Relaxed point defects in TiGeO4 (Cmmm)

Each is one defect in a periodic cell, named by the atoms that it adds and removes. Nearby atoms may have rearranged, and its site needn't be the most stable one. Unless it was free, the lattice is the bulk crystal's, which may come from another functional.

One O vacancy (Ge16O63Ti16), relaxed in r2SCAN:
95
Lattice="-6.4196 -6.3837 5.7881 12.8392 0 0 12.8392 12.7675 0" pbc="T T T"
O 4.491 0 0
Ti 6.421 0 0
O 8.413 0 0
O 10.814 0 0
Ti 12.638 0 0
O 5.199 3.19 0
O 7.637 3.195 0
Ti 9.622 3.191 0
O 11.616 3.17 0
O 14.057 3.222 0
Ti 16.054 3.207 0
O 8.402 6.384 0
O 10.846 6.384 0
Ti 12.853 6.384 0
O 14.825 6.384 0
O 17.275 6.384 0
Ti 19.253 6.384 0
O 14.057 9.545 0
O 11.616 9.597 0
Ti 16.054 9.561 0
O 18.038 9.578 0
O 20.476 9.573 0
Ti 22.462 9.577 0
O 0.053 -1.267 1.413
Ge 3.21 0 1.43
O 12.892 1.267 1.413
O 3.177 1.93 1.421
O 9.619 1.904 1.449
Ge 6.417 3.19 1.449
Ge 12.841 3.195 1.443
O 9.631 4.463 1.444
O 12.82 5.107 1.448
Ge 9.628 6.384 1.44
Ge 16.057 6.384 1.448
O 12.82 7.661 1.448
O 9.631 8.304 1.444
Ge 12.841 9.572 1.443
Ge 19.257 9.577 1.449
O 16.016 10.838 1.421
O 22.458 10.863 1.449
O 6.425 -1.28 1.454
Ge 9.578 0 1.479
O 6.425 1.28 1.454
O 16.053 4.492 1.46
O 6.413 5.106 1.451
O 19.252 7.662 1.451
O 16.053 8.275 1.46
O -1.222 -3.183 2.889
O 1.218 -3.191 2.892
O 7.637 -3.193 2.896
Ti 9.623 -3.192 2.902
Ti 0.024 0 2.898
O 1.975 0 2.927
O 4.41 0 2.879
Ti 6.4 0 2.894
O 8.388 0 2.909
O 10.853 0 2.873
O 5.198 3.201 2.899
O 7.637 3.193 2.896
Ti 9.623 3.192 2.902
O 11.618 3.183 2.889
O 14.057 3.191 2.892
Ti 16.042 3.191 2.886
Ti 6.443 6.384 2.89
O 8.395 6.384 2.861
O 10.83 6.384 2.909
Ti 12.819 6.384 2.894
O 14.808 6.384 2.879
O 17.272 6.384 2.915
Ti 16.042 9.576 2.886
O 18.037 9.567 2.899
O 3.199 -4.48 4.339
Ge -0.002 -3.193 4.339
Ge 6.422 -3.188 4.345
O 3.211 -1.92 4.344
O 9.634 -1.892 4.328
O -0.006 -1.278 4.337
O 6.401 -1.277 4.34
Ge 3.208 0 4.348
Ge 9.637 0 4.34
O 6.401 1.277 4.34
O 12.833 1.278 4.337
O 3.211 1.92 4.344
O 9.634 1.892 4.328
Ge 6.422 3.188 4.345
Ge 12.837 3.193 4.339
O 16.039 4.48 4.339
O 12.844 5.104 4.334
Ge 15.998 6.384 4.309
O 12.844 7.664 4.334
O -3.243 -4.454 4.367
O 9.596 4.454 4.367
O 6.473 5.117 4.375
Ge 9.63 6.384 4.358
O 19.312 7.65 4.375
